Relaxed structures from a DFT study of interstitial F at the Σ3 (112)[1-10] symmetric tilt grain boundary in L12 Al3Sc

They can include metastable forms and reference structures, such as a clean host or a free molecule. Learned potentials proposed many of the starting structures, and made any amorphous part.

A slab (Al180FSc60, net moment 0.5 μB), relaxed in r2SCAN with the first 40 atoms held:
241
Lattice="11.5587 7.0782 0 -11.5587 7.0782 0 0 0 37.88" pbc="T T F"
Sc -2.837 4.815 17.928
Sc 2.929 4.818 17.918
Sc -2.837 11.892 17.928
Sc 2.929 11.896 17.918
Al -5.735 4.847 17.97
Al 0.047 4.75 18.023
Al 5.824 4.847 17.97
Al 0.047 11.828 18.023
Al -9.948 7.14 18.99
Al -1.516 7.138 18.99
Al 1.611 7.14 18.99
Al 10.043 7.139 18.99
Al -7.164 7.185 18.992
Al -4.304 7.18 18.992
Al 4.395 7.185 18.992
Al 7.255 7.18 18.992
Sc 0.047 2.251 20.009
Sc 0.047 9.329 20.009
Al -7.126 4.617 20.231
Al -4.346 4.615 20.234
Al 4.433 4.617 20.231
Al 7.213 4.615 20.234
Al -1.445 4.704 20.295
Al 1.534 4.707 20.292
Al -1.445 11.782 20.295
Al 1.534 11.785 20.292
Sc -2.911 2.212 20.728
Sc 2.998 2.212 20.741
Al -5.736 9.197 20.747
Al 5.823 9.198 20.747
Sc -2.911 9.29 20.728
Sc 2.998 9.29 20.741
Al -7.139 6.947 21.748
Al 4.42 6.946 21.748
Al -10.132 7.026 21.709
Al -1.352 7.026 21.714
Al 1.427 7.026 21.709
Al 10.207 7.026 21.714
Al -4.331 6.947 21.751
Al 7.228 6.947 21.751
F 1.719 4.824 6.308
Al -2.54 7.115 6.481
Al 8.958 7.143 6.467
Al 0.059 0.594 6.593
Al 0.069 7.801 6.61
Al -5.407 7.049 6.687
Al 6.096 7.126 6.681
Al 1.764 9.632 7.13
Al -1.657 2.542 7.158
Al -7.008 9.4 7.218
Al 4.451 9.392 7.237
Al -1.699 9.611 7.203
Al 1.959 2.127 7.254
Sc 0.005 5.023 7.328
Al -4.285 9.427 7.301
Al 7.284 9.463 7.29
Sc -0.053 12.007 7.466
Sc 2.978 4.771 7.945
Al -5.756 4.731 7.992
Al 5.771 4.755 7.986
Sc 3.027 11.892 8.026
Sc -2.977 4.83 8.108
Sc -3.006 11.914 8.1
Al 1.526 7.217 8.816
Al -10.085 7.095 8.884
Al -7.191 7.23 8.907
Al -1.408 7.198 8.922
Al 4.372 7.178 8.903
Al 10.136 7.199 8.909
Al 7.312 7.237 9.044
Al -4.234 7.226 9.059
Sc 0.091 2.498 9.632
Al 2.948 9.526 9.706
Sc 0.048 9.581 9.693
Al -2.833 2.465 9.772
Al 2.981 2.475 9.771
Al -2.851 9.547 9.793
Sc 5.83 9.541 9.847
Sc -5.722 9.546 9.859
Al 1.458 4.888 10.432
Al -1.35 4.863 10.484
Al 1.467 11.929 10.485
Al -1.355 11.953 10.483
Al -7.187 4.841 10.571
Al -4.286 4.836 10.615
Al 4.361 4.848 10.558
Al 7.264 4.844 10.615
Al 0.063 0.14 11.382
Sc -8.623 7.197 11.45
Al 0.063 7.221 11.379
Sc 2.931 7.209 11.434
Al -5.735 7.193 11.457
Sc -2.827 7.192 11.479
Al 5.816 7.196 11.451
Sc 8.726 7.193 11.472
Al -1.369 2.486 12.241
Al 1.485 2.495 12.227
Al 1.481 9.568 12.24
Al -7.179 9.547 12.307
Al -4.284 9.549 12.317
Al 4.375 9.549 12.298
Al 7.281 9.549 12.308
Al -1.38 9.567 12.257
Sc 0.054 4.854 13.043
Sc -5.735 4.839 13.089
Al -2.822 4.823 13.085
Al 2.92 4.833 13.06
Sc 5.821 4.844 13.09
Al -2.828 11.907 13.089
Sc 0.048 11.932 13.055
Al 2.921 11.909 13.073
Al -10.072 7.216 13.931
Al -7.193 7.212 13.943
Al -1.385 7.213 13.942
Al 1.487 7.215 13.929
Al 4.364 7.214 13.938
Al 10.171 7.216 13.942
Al -4.278 7.21 13.951
Al 7.281 7.214 13.95
Sc -2.84 2.479 14.845
Al 0.047 2.481 14.795
Sc 2.936 2.484 14.832
Al -5.734 9.574 14.829
Sc -2.842 9.558 14.849
Al 0.047 9.558 14.802
Sc 2.936 9.561 14.836
Al 5.825 9.571 14.82
Al 1.477 4.851 15.546
Al 4.372 4.871 15.547
Al 1.476 11.929 15.55
Al -1.382 4.847 15.553
Al -7.183 4.867 15.55
Al -4.28 4.865 15.555
Al 7.278 4.869 15.555
Al -1.383 11.927 15.556
Sc -5.734 7.217 16.417
Sc 5.823 7.219 16.415
Sc 0.046 0.118 16.474
Al -8.611 7.219 16.456
Al -2.856 7.214 16.465
Sc 0.046 7.194 16.474
Al 2.948 7.218 16.456
Al 8.702 7.216 16.464
Al -1.448 2.396 17.454
Al 1.543 2.397 17.451
Al -1.448 9.473 17.455
Al 1.543 9.474 17.451
Al -7.156 9.507 17.562
Al -4.309 9.503 17.574
Al 4.404 9.507 17.56
Al 7.251 9.503 17.574
Al -2.857 4.576 22.625
Al 2.944 4.574 22.623
Al -2.857 11.655 22.625
Al 2.943 11.652 22.623
Sc -5.739 4.563 22.656
Sc 0.046 4.616 22.651
Sc 5.82 4.563 22.656
Sc 0.046 11.694 22.651
Al -1.382 2.222 23.289
Al 1.465 2.22 23.291
Al -4.29 9.28 23.35
Al -1.382 9.3 23.289
Al 1.465 9.298 23.291
Al 7.268 9.28 23.35
Al -7.175 9.281 23.356
Al 4.383 9.281 23.356
Sc -8.63 6.974 24.237
Al -5.73 6.966 24.233
Al 0.036 6.984 24.223
Sc 2.929 6.974 24.237
Al 5.828 6.965 24.233
Al 0.036 14.062 24.223
Sc -2.844 6.971 24.262
Sc 8.715 6.971 24.262
Al -7.178 4.61 25.111
Al -4.294 4.61 25.101
Al -1.4 4.611 25.089
Al 1.488 4.612 25.1
Al 4.381 4.61 25.11
Al 7.265 4.61 25.101
Al -1.399 11.689 25.089
Al 1.488 11.69 25.101
Al -2.841 2.235 25.895
Sc 0.035 2.249 25.86
Al 2.933 2.243 25.914
Sc -5.723 9.32 25.879
Al -2.841 9.313 25.895
Sc 0.035 9.328 25.861
Al 2.933 9.322 25.915
Sc 5.836 9.32 25.879
Al -10.111 6.968 26.727
Al -7.139 6.963 26.73
Al 1.448 6.968 26.728
Al 4.419 6.963 26.731
Al -4.29 6.959 26.797
Al -1.399 6.962 26.791
Al 7.269 6.959 26.797
Al 10.16 6.962 26.791
Sc -2.843 4.563 27.54
Sc -2.844 11.641 27.541
Al -5.717 4.586 27.649
Al 0.028 4.587 27.639
Sc 2.933 4.628 27.608
Al 5.842 4.586 27.649
Al 0.028 11.665 27.639
Sc 2.933 11.706 27.61
Al -1.38 2.226 28.45
Al 1.448 2.275 28.439
Al -7.138 9.353 28.442
Al 1.448 9.351 28.44
Al 4.42 9.352 28.442
Al -4.306 9.302 28.455
Al -1.379 9.305 28.45
Al 7.253 9.302 28.455
Al -8.625 7.117 28.987
Al 2.934 7.113 28.992
Al -2.844 6.847 29.329
Al 8.715 6.848 29.329
Sc -5.774 6.953 29.366
Sc 0.089 6.952 29.363
Sc 5.785 6.953 29.366
Sc 0.089 14.03 29.363
Al -7.054 4.488 30.185
Al -4.26 4.541 30.177
Al -1.426 4.542 30.179
Al 1.366 4.492 30.178
Al 4.5 4.491 30.185
Al 7.297 4.541 30.177
Al -1.427 11.62 30.18
Al 1.361 11.568 30.178
Sc -2.84 2.107 30.911
Sc 2.938 2.115 30.922
Al 0.013 2.339 30.922
Sc -2.841 9.185 30.911
Sc 2.938 9.194 30.923
Al -5.701 9.417 30.928
Al 0.012 9.416 30.923
Al 5.859 9.415 30.929
Al -8.632 6.216 31.395
Al 2.927 6.219 31.405

A slab (Al180FSc60, net moment 0.8 μB), relaxed in r2SCAN with the first 40 atoms held:
241
Lattice="11.5587 7.0782 0 -11.5587 7.0782 0 0 0 37.88" pbc="T T F"
Sc -2.837 4.815 17.928
Sc 2.929 4.818 17.918
Sc -2.837 11.892 17.928
Sc 2.929 11.896 17.918
Al -5.735 4.847 17.97
Al 0.047 4.75 18.023
Al 5.824 4.847 17.97
Al 0.047 11.828 18.023
Al -9.948 7.14 18.99
Al -1.516 7.138 18.99
Al 1.611 7.14 18.99
Al 10.043 7.139 18.99
Al -7.164 7.185 18.992
Al -4.304 7.18 18.992
Al 4.395 7.185 18.992
Al 7.255 7.18 18.992
Sc 0.047 2.251 20.009
Sc 0.047 9.329 20.009
Al -7.126 4.617 20.231
Al -4.346 4.615 20.234
Al 4.433 4.617 20.231
Al 7.213 4.615 20.234
Al -1.445 4.704 20.295
Al 1.534 4.707 20.292
Al -1.445 11.782 20.295
Al 1.534 11.785 20.292
Sc -2.911 2.212 20.728
Sc 2.998 2.212 20.741
Al -5.736 9.197 20.747
Al 5.823 9.198 20.747
Sc -2.911 9.29 20.728
Sc 2.998 9.29 20.741
Al -7.139 6.947 21.748
Al 4.42 6.946 21.748
Al -10.132 7.026 21.709
Al -1.352 7.026 21.714
Al 1.427 7.026 21.709
Al 10.207 7.026 21.714
Al -4.331 6.947 21.751
Al 7.228 6.947 21.751
Al -2.56 7.115 6.482
Al 9.002 7.114 6.482
Al 0.11 0.63 6.584
Al 0.109 7.709 6.584
Al -5.493 7.108 6.699
Al 6.069 7.106 6.699
Al 1.718 2.566 7.122
Al 1.718 9.645 7.122
Al -1.657 2.514 7.182
Al -7.132 9.4 7.235
Al 4.428 9.399 7.235
Al -1.658 9.593 7.182
Al -4.277 9.435 7.282
Al 7.282 9.435 7.281
Sc -0.049 4.977 7.474
Sc -0.049 12.055 7.474
Al -5.76 4.739 7.982
Al 5.798 4.738 7.982
Sc 3.022 4.82 8.019
Sc 3.022 11.898 8.019
Sc -2.984 4.817 8.105
Sc -2.984 11.895 8.106
Al -10.012 7.202 8.793
Al 1.547 7.202 8.793
Al -7.165 7.206 8.935
Al -1.416 7.204 8.916
Al 4.394 7.205 8.935
Al 10.143 7.204 8.917
Al -4.236 7.225 9.043
Al 7.323 7.225 9.044
Sc 0.058 2.498 9.682
Al 2.951 2.456 9.706
Al 2.951 9.534 9.706
Sc 0.058 9.576 9.682
Al -2.844 2.46 9.78
Sc -5.724 9.546 9.846
Al -2.844 9.538 9.78
Sc 5.834 9.546 9.845
Al -1.358 4.87 10.49
Al 1.458 4.877 10.46
Al -1.357 11.948 10.49
Al 1.458 11.955 10.46
Al -7.194 4.842 10.57
Al -4.292 4.839 10.613
Al 4.365 4.842 10.57
Al 7.267 4.839 10.613
Al 0.063 0.139 11.379
Sc -8.628 7.207 11.429
Al 0.062 7.218 11.379
Sc 2.93 7.207 11.429
Al -5.739 7.195 11.453
Sc -2.831 7.193 11.476
Al 5.819 7.195 11.453
Sc 8.728 7.193 11.476
Al 1.485 2.496 12.231
Al 1.485 9.574 12.231
Al -1.377 2.487 12.253
Al -7.184 9.548 12.297
Al -4.282 9.548 12.312
Al 4.375 9.548 12.297
Al 7.276 9.548 12.312
Al -1.377 9.565 12.253
Sc -5.737 4.84 13.09
Al -2.826 4.825 13.088
Al 2.92 4.835 13.065
Sc 5.822 4.84 13.09
Sc 0.051 4.855 13.052
Al -2.826 11.904 13.088
Sc 0.051 11.933 13.052
Al 2.92 11.913 13.065
Al -10.071 7.217 13.929
Al -7.194 7.213 13.937
Al -1.385 7.216 13.943
Al 1.488 7.218 13.929
Al 4.365 7.213 13.937
Al 10.174 7.215 13.943
Al -4.278 7.213 13.951
Al 7.281 7.213 13.951
Sc -2.842 2.479 14.846
Al 0.047 2.481 14.798
Sc 2.936 2.484 14.834
Al -5.735 9.572 14.82
Sc -2.842 9.557 14.847
Al 0.047 9.559 14.798
Sc 2.936 9.562 14.834
Al 5.824 9.572 14.82
Al -7.185 4.869 15.548
Al 1.477 4.853 15.547
Al 4.373 4.87 15.547
Al 1.477 11.931 15.547
Al -1.383 4.849 15.555
Al -4.281 4.866 15.556
Al 7.277 4.866 15.556
Al -1.383 11.927 15.555
Sc -5.735 7.218 16.415
Sc 5.824 7.218 16.415
Sc 0.047 0.117 16.475
Al -8.611 7.218 16.454
Al -2.857 7.215 16.464
Sc 0.047 7.195 16.475
Al 2.948 7.219 16.455
Al 8.702 7.215 16.464
Al -1.448 2.395 17.455
Al 1.544 2.396 17.451
Al -1.448 9.473 17.454
Al 1.544 9.474 17.451
Al -7.156 9.506 17.56
Al -4.309 9.503 17.575
Al 4.403 9.506 17.561
Al 7.25 9.504 17.572
Al -2.856 4.577 22.624
Al 2.944 4.572 22.623
Al -2.857 11.655 22.624
Sc 0.045 11.693 22.649
Al 2.944 11.654 22.623
Sc -5.738 4.562 22.653
Sc 0.046 4.617 22.654
Sc 5.82 4.564 22.658
Al -1.38 2.221 23.289
Al 1.467 2.22 23.292
Al -1.381 9.3 23.288
Al 1.468 9.298 23.291
Al 7.268 9.279 23.349
Al -7.176 9.281 23.358
Al -4.292 9.28 23.351
Al 4.382 9.281 23.355
Sc -8.629 6.975 24.247
Al -5.731 6.966 24.235
Al 0.037 6.984 24.224
Sc 2.929 6.97 24.233
Al 5.828 6.966 24.234
Al 0.038 14.063 24.225
Sc -2.842 6.972 24.263
Sc 8.715 6.973 24.262
Al -7.176 4.609 25.103
Al -4.295 4.613 25.102
Al -1.4 4.611 25.09
Al 1.49 4.611 25.101
Al 4.381 4.609 25.111
Al 7.267 4.611 25.102
Al -1.397 11.692 25.09
Al 1.488 11.689 25.094
Al -2.84 2.237 25.895
Sc 0.039 2.249 25.863
Al 2.934 2.246 25.921
Sc -5.726 9.32 25.882
Al -2.842 9.315 25.895
Sc 0.037 9.328 25.857
Al 2.933 9.317 25.898
Sc 5.834 9.321 25.875
Al -10.103 6.968 26.743
Al -7.146 6.963 26.745
Al 1.45 6.969 26.731
Al 4.418 6.965 26.734
Al -4.291 6.961 26.797
Al -1.398 6.964 26.793
Al 7.269 6.961 26.799
Al 10.163 6.964 26.791
Sc -2.845 4.567 27.54
Sc -2.841 11.645 27.54
Al 0.031 4.588 27.647
Sc 2.933 4.622 27.605
Al 0.033 11.67 27.641
Sc 2.934 11.687 27.582
Al -5.721 4.589 27.652
Al 5.841 4.588 27.657
Al -1.38 2.235 28.446
Al -1.375 9.31 28.446
Al 1.457 9.344 28.424
Al 4.413 9.346 28.427
Al 7.251 9.308 28.45
Al 1.462 2.266 28.453
Al -7.15 9.345 28.456
Al -4.303 9.311 28.451
Al -8.623 7.048 29.047
Al 2.934 7.103 28.987
Al -2.838 6.855 29.329
Al 8.711 6.855 29.329
Sc -5.763 6.963 29.361
Sc 0.094 6.964 29.371
Sc 5.782 6.966 29.374
Sc 0.081 14.04 29.358
Al -7.12 4.54 30.192
Al -1.426 4.549 30.174
Al 1.366 4.492 30.18
Al 4.502 4.49 30.188
Al 7.301 4.549 30.171
Al -4.269 4.557 30.175
Al -1.416 11.635 30.177
Al 1.427 11.618 30.184
Sc -2.852 2.119 30.906
Al -0.005 2.34 30.904
Sc -2.827 9.197 30.906
Sc 2.939 9.2 30.909
Al -5.68 9.419 30.91
Al 0.031 9.45 30.908
Al 5.841 9.45 30.914
Sc 2.94 2.093 30.994
Al 2.928 6.223 31.402
Al -8.636 6.257 31.477
F -8.619 7.691 32.532

A slab (Al180FSc60, net moment 0.8 μB), relaxed in r2SCAN with the first 40 atoms held:
241
Lattice="11.5587 7.0782 0 -11.5587 7.0782 0 0 0 37.88" pbc="T T F"
Sc -2.837 4.815 17.928
Sc 2.929 4.818 17.918
Sc -2.837 11.892 17.928
Sc 2.929 11.896 17.918
Al -5.735 4.847 17.97
Al 0.047 4.75 18.023
Al 5.824 4.847 17.97
Al 0.047 11.828 18.023
Al -9.948 7.14 18.99
Al -1.516 7.138 18.99
Al 1.611 7.14 18.99
Al 10.043 7.139 18.99
Al -7.164 7.185 18.992
Al -4.304 7.18 18.992
Al 4.395 7.185 18.992
Al 7.255 7.18 18.992
Sc 0.047 2.251 20.009
Sc 0.047 9.329 20.009
Al -7.126 4.617 20.231
Al -4.346 4.615 20.234
Al 4.433 4.617 20.231
Al 7.213 4.615 20.234
Al -1.445 4.704 20.295
Al 1.534 4.707 20.292
Al -1.445 11.782 20.295
Al 1.534 11.785 20.292
Sc -2.911 2.212 20.728
Sc 2.998 2.212 20.741
Al -5.736 9.197 20.747
Al 5.823 9.198 20.747
Sc -2.911 9.29 20.728
Sc 2.998 9.29 20.741
Al -7.139 6.947 21.748
Al 4.42 6.946 21.748
Al -10.132 7.026 21.709
Al -1.352 7.026 21.714
Al 1.427 7.026 21.709
Al 10.207 7.026 21.714
Al -4.331 6.947 21.751
Al 7.228 6.947 21.751
Al -2.56 7.114 6.483
Al 8.998 7.114 6.482
Al 0.108 0.63 6.585
Al 0.108 7.708 6.585
Al -5.493 7.107 6.699
Al 6.066 7.107 6.699
Al 1.717 2.565 7.125
Al 1.717 9.643 7.125
Al -1.659 2.514 7.182
Al -7.132 9.4 7.236
Al 4.426 9.4 7.236
Al -1.658 9.592 7.182
Al -4.278 9.435 7.282
Al 7.28 9.435 7.282
Sc -0.05 4.976 7.475
Sc -0.05 12.055 7.474
Al -5.762 4.738 7.983
Al 5.797 4.738 7.983
Sc 3.021 4.819 8.02
Sc 3.021 11.898 8.02
Sc -2.985 4.817 8.106
Sc -2.985 11.895 8.107
Al -10.013 7.202 8.794
Al 1.546 7.202 8.794
Al -7.166 7.205 8.935
Al -1.417 7.204 8.917
Al 4.393 7.205 8.936
Al 10.141 7.204 8.917
Al -4.237 7.225 9.044
Al 7.321 7.225 9.044
Sc 0.057 2.498 9.682
Al 2.95 2.456 9.707
Al 2.95 9.534 9.707
Sc 0.057 9.576 9.682
Al -2.845 2.46 9.78
Sc -5.725 9.546 9.846
Al -2.845 9.538 9.781
Sc 5.833 9.546 9.846
Al -1.359 4.87 10.49
Al 1.457 4.877 10.46
Al -1.358 11.948 10.49
Al 1.457 11.956 10.46
Al -7.194 4.842 10.571
Al -4.293 4.839 10.614
Al 4.364 4.842 10.57
Al 7.266 4.839 10.614
Al 0.062 0.139 11.38
Sc -8.629 7.207 11.429
Al 0.062 7.218 11.38
Sc 2.929 7.207 11.429
Al -5.74 7.195 11.454
Sc -2.832 7.193 11.477
Al 5.818 7.195 11.454
Sc 8.727 7.193 11.477
Al 1.485 2.496 12.232
Al 1.485 9.574 12.232
Al -1.378 2.487 12.254
Al -7.185 9.548 12.298
Al -4.283 9.548 12.312
Al 4.374 9.548 12.297
Al 7.276 9.548 12.313
Al -1.378 9.566 12.254
Sc -5.737 4.84 13.09
Al -2.827 4.826 13.089
Al 2.92 4.835 13.066
Sc 5.821 4.84 13.09
Sc 0.05 4.855 13.052
Al -2.827 11.904 13.089
Sc 0.05 11.933 13.052
Al 2.92 11.913 13.066
Al -10.072 7.218 13.93
Al -7.195 7.213 13.938
Al -1.385 7.216 13.943
Al 1.487 7.218 13.929
Al 4.364 7.213 13.937
Al 10.174 7.216 13.943
Al -4.279 7.213 13.951
Al 7.28 7.213 13.952
Sc -2.842 2.479 14.847
Al 0.047 2.481 14.799
Sc 2.935 2.484 14.834
Al -5.735 9.572 14.82
Sc -2.842 9.557 14.848
Al 0.047 9.559 14.798
Sc 2.935 9.562 14.834
Al 5.823 9.572 14.82
Al -7.186 4.87 15.548
Al 1.477 4.853 15.547
Al 4.373 4.87 15.548
Al 1.477 11.931 15.547
Al -1.383 4.849 15.555
Al -4.281 4.867 15.556
Al 7.277 4.867 15.556
Al -1.383 11.928 15.555
Sc -5.735 7.219 16.416
Sc 5.824 7.219 16.416
Sc 0.046 0.118 16.475
Al -8.611 7.219 16.454
Al -2.857 7.215 16.465
Sc 0.046 7.196 16.476
Al 2.947 7.219 16.455
Al 8.702 7.215 16.465
Al -1.448 2.395 17.455
Al 1.543 2.396 17.451
Al -1.449 9.473 17.456
Al 1.544 9.474 17.451
Al -7.156 9.506 17.56
Al -4.309 9.503 17.576
Al 4.403 9.507 17.559
Al 7.25 9.504 17.575
Al -2.857 4.578 22.624
Sc 0.047 4.615 22.649
Al 2.945 4.572 22.621
Al -2.856 11.652 22.624
Al 2.942 11.654 22.624
Sc -5.74 4.565 22.66
Sc 5.821 4.561 22.654
Sc 0.046 11.692 22.655
Al -1.381 2.222 23.286
Al 1.466 2.217 23.291
Al -1.38 9.297 23.291
Al 1.466 9.298 23.297
Al 7.271 9.283 23.348
Al -7.173 9.278 23.357
Al -4.289 9.279 23.352
Al 4.383 9.282 23.354
Sc -8.631 6.971 24.243
Al -5.732 6.965 24.237
Al 0.037 6.984 24.223
Sc 2.932 6.972 24.232
Al 5.83 6.967 24.228
Al 0.036 14.061 24.222
Sc -2.844 6.97 24.267
Sc 8.716 6.971 24.258
Al -7.182 4.609 25.12
Al -4.292 4.611 25.102
Al -1.399 4.612 25.087
Al 1.492 4.609 25.093
Al 4.383 4.606 25.105
Al 7.264 4.609 25.096
Al -1.401 11.686 25.088
Al 1.489 11.686 25.105
Al -2.838 2.238 25.894
Sc 0.038 2.248 25.857
Al 2.936 2.241 25.913
Sc -5.721 9.32 25.885
Al -2.844 9.311 25.897
Sc 0.029 9.323 25.875
Al 2.935 9.321 25.918
Sc 5.843 9.321 25.874
Al -10.112 6.964 26.733
Al -7.138 6.96 26.74
Al 1.459 6.961 26.712
Al 4.426 6.964 26.721
Al -4.289 6.963 26.809
Al -1.401 6.963 26.794
Al 7.27 6.963 26.79
Al 10.159 6.967 26.782
Sc -2.84 4.57 27.544
Sc -2.852 11.643 27.521
Al 0.035 4.585 27.625
Sc 2.938 4.621 27.595
Al 0.012 11.671 27.638
Sc 2.922 11.704 27.642
Al -5.718 4.592 27.652
Al 5.839 4.587 27.653
Al -1.374 2.233 28.444
Al 1.453 2.272 28.435
Al 1.474 9.33 28.402
Al 4.432 9.357 28.43
Al -4.297 9.306 28.473
Al -1.379 9.305 28.499
Al 7.256 9.312 28.451
Al -7.133 9.359 28.452
Al -8.622 7.125 28.991
Al 2.953 7.106 28.975
Sc 0.123 6.934 29.319
Al 8.711 6.859 29.308
Al -2.835 6.865 29.359
Sc -5.773 6.959 29.378
Sc 5.788 6.963 29.36
Sc 0.091 14.037 29.359
Al -1.445 11.658 30.107
Al -7.036 4.493 30.187
Al -4.253 4.545 30.18
Al -1.412 4.546 30.171
Al 1.377 4.481 30.161
Al 4.471 4.518 30.204
Al 7.286 4.559 30.167
Al 1.299 11.559 30.239
Sc -2.828 2.111 30.904
Sc 2.937 2.109 30.931
Al 0.02 2.34 30.918
Sc 2.937 9.207 30.889
Al -5.715 9.434 30.929
Al 5.868 9.418 30.923
Sc -2.831 9.225 30.981
Al 0.038 9.35 30.982
Al -8.644 6.202 31.39
Al 2.838 6.263 31.399
F -1.225 9.073 32.274
